Relaxed surfaces of GePAs (Pbam)

Miller indices refer to the conventional cell with roughly a = 10.2 Å, b = 15.4 Å, c = 3.6 Å. A slab's termination, or an adsorbate's site, needn't be the most stable one. Unless it was free, the lattice is the bulk crystal's, which may come from another functional.

A (010) slab (8 As, 8 Ge and 8 P atoms), relaxed in r2SCAN:
24
Lattice="3.621 0 0 0 10.2007 0 0 0 27.8015" pbc="T T F"
As 0 7.864 6.978
P 1.81 4.606 8.013
As 1.81 9.189 7.995
Ge 0 5.979 8.55
P 0 1.711 9.463
Ge 1.81 3.15 9.846
Ge 1.81 8.241 10.333
P 0 6.806 10.726
Ge 0 0.895 11.644
As 1.81 4.108 12.176
P 1.81 9.711 12.158
As 0 2.792 13.211
As 0 7.409 14.59
P 1.81 0.49 15.643
As 1.81 6.093 15.625
Ge 0 9.306 16.158
P 0 3.394 17.075
Ge 1.81 1.959 17.469
Ge 1.81 7.051 17.956
P 0 8.489 18.339
Ge 0 4.222 19.251
As 1.81 1.012 19.807
P 1.81 5.595 19.789
As 0 2.337 20.824
